Relaxed structures from a DFT study of Os-Al divacancy in Os2Al3 (I4/mmm)

They can include metastable forms and reference structures, such as a clean host or a free molecule. Learned potentials proposed many of the starting structures, and made any amorphous part.

A periodic cell (Al74Os49), relaxed in r2SCAN:
123
Lattice="7.7646 -7.7646 7.086 7.7646 7.7646 7.086 -7.7646 7.7646 7.086" pbc="T T T"
Os 1.575 -1.562 1.524
Os 1.511 1.574 1.513
Al 0.027 -0.028 2.793
Al 1.574 -1.563 4.3
Al 4.655 -1.525 4.285
Al -1.532 1.56 4.307
Al 1.536 1.58 4.294
Al 4.677 1.553 4.312
Al -4.628 4.674 4.313
Al 1.554 4.683 4.303
Al 4.677 4.659 4.309
Al 4.739 -4.732 4.353
Al -1.538 4.679 4.456
Os 3.134 -3.122 5.55
Os 0.02 -0.002 5.559
Os 3.106 0.01 5.555
Os -3.094 3.105 5.589
Os 0.015 3.111 5.588
Os 3.11 3.114 5.556
Al -1.539 1.543 7.048
Os 4.842 -4.658 7.086
Al 7.763 -4.658 7.087
Al 1.581 -1.561 7.07
Al 4.638 -1.53 7.07
Al 1.583 1.551 7.085
Al 4.64 1.562 7.08
Al -4.661 4.661 7.09
Al -1.539 4.67 7.125
Al 1.583 4.662 7.088
Al 4.64 4.651 7.093
Al -7.721 7.741 7.098
Al 4.638 7.742 7.103
Al -4.657 7.764 7.1
Al -1.541 7.772 7.098
Al 1.581 7.774 7.103
Os 3.166 -3.162 8.532
Os 9.336 -3.098 8.596
Os 0.023 -0.012 8.562
Os 3.13 -0.028 8.613
Os 6.221 0.006 8.574
Os 9.326 -0.012 8.613
Os -3.094 3.107 8.584
Os 0.015 3.102 8.584
Os 3.11 3.099 8.616
Os 6.225 3.111 8.592
Os 9.336 3.102 8.617
Os -3.099 6.212 8.624
Os 0.02 6.215 8.614
Os 3.106 6.203 8.617
Os 6.225 6.237 8.587
Os -3.098 9.322 8.598
Os 0.018 9.32 8.604
Os 3.134 9.335 8.623
Os 6.19 9.331 8.563
Al 4.739 -4.584 9.82
Al 7.724 -4.581 9.819
Al 4.734 -1.614 9.791
Al 7.71 -1.61 9.79
Al 1.555 -1.543 9.876
Al 1.554 1.529 9.87
Al 7.771 1.547 9.861
Al 4.677 1.554 9.864
Al -4.628 4.635 9.885
Al 1.536 4.633 9.879
Al -1.532 4.653 9.865
Al 4.677 4.66 9.861
Al 7.768 4.663 9.858
Al 4.655 7.738 9.888
Al -4.669 7.791 9.859
Al -1.54 7.769 9.856
Al 1.574 7.775 9.873
Al 3.143 -0.023 11.378
Al 6.225 -0.026 11.391
Al 9.319 -0.009 11.383
Al -0.04 3.029 11.44
Al 3.114 3.104 11.394
Al 6.226 3.104 11.402
Al 9.326 3.096 11.387
Al 0.027 6.241 11.38
Al 3.096 6.186 11.4
Al 6.225 6.208 11.402
Al 0.004 9.315 11.401
Al 3.136 9.342 11.374
Al 0.006 12.43 11.398
Al -0.054 0.058 11.469
Al 12.498 0.062 11.468
Os 1.561 -1.54 12.646
Os 10.894 -1.523 12.646
Os 7.789 1.54 12.649
Os 1.575 7.775 12.649
Os 4.666 7.765 12.634
Os 1.572 10.875 12.642
Os 4.667 -1.546 12.698
Os 7.788 -1.539 12.697
Os 1.571 1.546 12.663
Os 4.679 1.542 12.65
Os 10.931 1.61 12.727
Os -1.575 4.647 12.695
Os 1.511 4.639 12.66
Os 4.666 4.656 12.661
Os 7.782 4.657 12.655
Os -1.54 7.74 12.672
Os -1.54 10.866 12.667
Al 3.125 3.106 14.172
Al 6.223 3.106 14.172
Al 9.291 3.107 14.172
Al 0.043 6.237 14.161
Al 3.108 6.213 14.159
Al 6.223 6.206 14.161
Al 0.04 9.323 14.168
Al 3.104 9.317 14.169
Al 0.04 12.419 14.177
Os 4.667 7.759 15.647
Os 4.679 4.67 15.695
Os 7.789 4.673 15.696
Al 6.227 9.298 16.803
Al 6.226 3.109 16.943
Al 3.136 9.303 16.946
Al 3.114 3.109 16.951
Al 9.326 3.117 16.958
Al 3.143 6.236 16.967
Al 6.225 6.239 16.954
Os 6.221 6.207 19.771

A periodic cell (Al74Os49), relaxed in r2SCAN:
123
Lattice="7.7646 -7.7646 7.086 7.7646 7.7646 7.086 -7.7646 7.7646 7.086" pbc="T T T"
Os 1.59 -1.59 1.533
Os 1.57 1.541 1.52
Os -1.552 1.552 1.528
Al 0.029 -0.029 2.79
Al 1.581 -1.58 4.29
Al 4.694 -1.58 4.308
Al -1.548 1.548 4.285
Al 1.582 1.541 4.291
Al 4.686 1.541 4.31
Al -4.712 4.712 4.317
Al -1.535 4.65 4.308
Al 1.582 4.661 4.308
Al 4.716 4.689 4.305
Al 4.736 -4.735 4.359
Os 0.015 -0.014 5.528
Os -3.114 3.115 5.548
Os 0.021 3.097 5.547
Os 3.14 -3.14 5.555
Os 3.135 -0.019 5.554
Os 3.143 3.107 5.555
Al 1.625 -1.624 7.049
Al -1.585 1.585 7.015
Al 4.621 -4.62 7.126
Al 4.647 -1.57 7.098
Al 4.65 1.541 7.095
Al 1.632 1.582 7.053
Al -1.533 4.63 7.087
Al 1.577 4.635 7.086
Al -4.665 4.665 7.077
Al 4.674 4.659 7.087
Al -4.604 7.715 7.121
Al -1.543 7.741 7.094
Al 1.568 7.73 7.099
Al 4.655 7.699 7.121
Al 7.764 7.763 7.134
Os 0.029 -0.029 8.333
Os 3.088 -3.088 8.634
Os 6.225 -3.132 8.59
Os 9.353 -3.105 8.615
Os 3.083 -0.016 8.618
Os 6.221 -0.013 8.598
Os 9.349 -0.011 8.612
Os -3.067 3.067 8.605
Os 0.028 3.054 8.582
Os 3.09 3.068 8.636
Os 6.22 3.085 8.6
Os 9.357 3.078 8.615
Os -3.077 6.172 8.616
Os 0.011 6.18 8.612
Os 3.105 6.176 8.616
Os 6.223 6.195 8.607
Os -3.084 9.31 8.6
Os 0.014 9.309 8.598
Os 3.132 9.305 8.59
Al -1.45 1.45 9.715
Al 7.797 -4.654 9.871
Al 4.634 -4.633 9.884
Al 4.674 -1.568 9.863
Al 7.778 -1.565 9.86
Al 1.466 -1.465 9.894
Al 1.455 1.432 9.917
Al 4.664 1.533 9.861
Al 7.78 1.535 9.857
Al -4.608 4.608 9.882
Al -1.518 4.601 9.878
Al 1.542 4.618 9.881
Al 4.657 4.623 9.87
Al 7.783 4.631 9.867
Al -4.63 7.746 9.868
Al -1.535 7.749 9.857
Al 4.654 7.732 9.872
Al 1.565 7.752 9.86
Al 3.127 -0.024 11.398
Al 6.223 -0.011 11.404
Al 9.336 -0.009 11.404
Al 3.076 3.048 11.391
Al 6.224 3.079 11.396
Al 9.345 3.071 11.394
Al 0.01 6.193 11.404
Al 3.103 6.183 11.394
Al 6.224 6.183 11.377
Al 0.011 9.307 11.404
Al 3.115 9.301 11.394
Al 0.025 12.406 11.4
Al 12.497 0.002 11.479
Al -0.001 3.031 11.479
Os 4.657 4.622 12.641
Os 7.784 4.63 12.641
Os 4.668 7.745 12.633
Os 4.671 -1.569 12.658
Os 7.777 -1.564 12.662
Os 10.897 -1.556 12.659
Os 1.464 -1.459 12.662
Os 1.554 1.458 12.68
Os 4.666 1.54 12.665
Os 7.777 1.536 12.67
Os 10.909 1.53 12.68
Os -1.529 4.62 12.68
Os 1.557 4.632 12.659
Os -1.535 7.752 12.67
Os 1.564 7.752 12.662
Os -1.54 10.864 12.665
Os 1.569 10.859 12.658
Al 6.182 6.133 14.14
Al 0.066 3.109 14.206
Al 3.106 3.09 14.173
Al 6.224 3.115 14.182
Al 9.334 3.118 14.184
Al 0.035 6.197 14.185
Al 3.13 6.188 14.172
Al 0.024 9.308 14.18
Al 3.135 9.298 14.173
Al 0.05 12.373 14.206
Os 4.697 4.674 15.722
Os 7.781 4.683 15.705
Os 4.711 7.737 15.667
Al 6.233 3.102 16.948
Al 9.332 3.092 16.95
Al 3.142 3.108 16.956
Al 3.146 6.223 16.967
Al 6.332 6.31 17.004
Al 3.163 9.284 16.963
Os 6.303 6.211 19.767
